Relaxed point defects in Sb2Se3 (Pnma)

Each is one defect in a periodic cell, named by the atoms that it adds and removes. Nearby atoms may have rearranged, and its site needn't be the most stable one. Unless it was free, the lattice is the bulk crystal's, which may come from another functional.

Sb in place of one Se atom (Sb25Se35, charge -1), loosely relaxed in r2SCAN+rVV10:
60
Lattice="0 0 -11.6022 0 -11.967 0 -12.0164 0 0" pbc="T T T"
Sb -10.326 -4.977 -11.173
Sb -10.179 -8.975 -11.099
Sb -10.186 -0.978 -11.115
Se -4.485 -9.002 -10.975
Se -4.494 -5.027 -10.976
Se -4.492 -1.045 -10.965
Se -0.592 -8.97 -10.122
Se -0.665 -4.989 -10.099
Se -0.599 -1.013 -10.134
Sb -5.678 -11.001 -9.593
Sb -5.69 -7.021 -9.636
Sb -5.696 -3.028 -9.63
Sb -9.188 -10.979 -9.253
Se -9.473 -6.941 -9.346
Se -9.479 -3.021 -9.349
Se -3.475 -10.983 -8.058
Se -3.517 -6.991 -8.071
Se -3.518 -3.012 -8.071
Sb -11.634 -10.939 -7.799
Sb -11.664 -6.947 -7.76
Sb -11.663 -2.973 -7.754
Se -6.624 -8.98 -7.298
Se -6.652 -4.984 -7.29
Se -6.631 -0.988 -7.3
Se -10.507 -8.919 -6.383
Se -10.485 -4.953 -6.41
Se -10.521 -0.987 -6.369
Sb -4.227 -8.995 -6.255
Sb -4.229 -1.022 -6.256
Sb -4.259 -5.007 -6.25
Sb -7.744 -10.952 -5.358
Sb -7.753 -6.961 -5.365
Sb -7.753 -2.977 -5.367
Se -1.583 -7.036 -5.202
Se -1.587 -3.01 -5.198
Se -1.579 -11.004 -5.137
Se -5.351 -10.972 -4.334
Se -5.36 -6.983 -4.336
Se -5.36 -2.993 -4.339
Sb -0.408 -8.997 -3.816
Sb -0.404 -1.037 -3.821
Sb -0.435 -5.014 -3.74
Se -8.491 -8.96 -3.556
Se -8.507 -4.971 -3.558
Se -8.484 -0.985 -3.553
Se -2.651 -5.004 -2.264
Se -2.581 -8.997 -2.236
Se -2.583 -0.998 -2.23
Sb -6.307 -8.924 -1.998
Sb -6.322 -4.949 -1.988
Sb -6.3 -0.972 -1.99
Se -11.448 -6.934 -1.599
Se -11.465 -3.062 -1.609
Se -11.357 -10.975 -1.532
Se -7.495 -10.928 -0.668
Se -7.543 -6.938 -0.667
Se -7.533 -2.954 -0.659
Sb -1.759 -7.013 -0.47
Sb -1.769 -2.991 -0.464
Sb -1.685 -10.988 -0.437
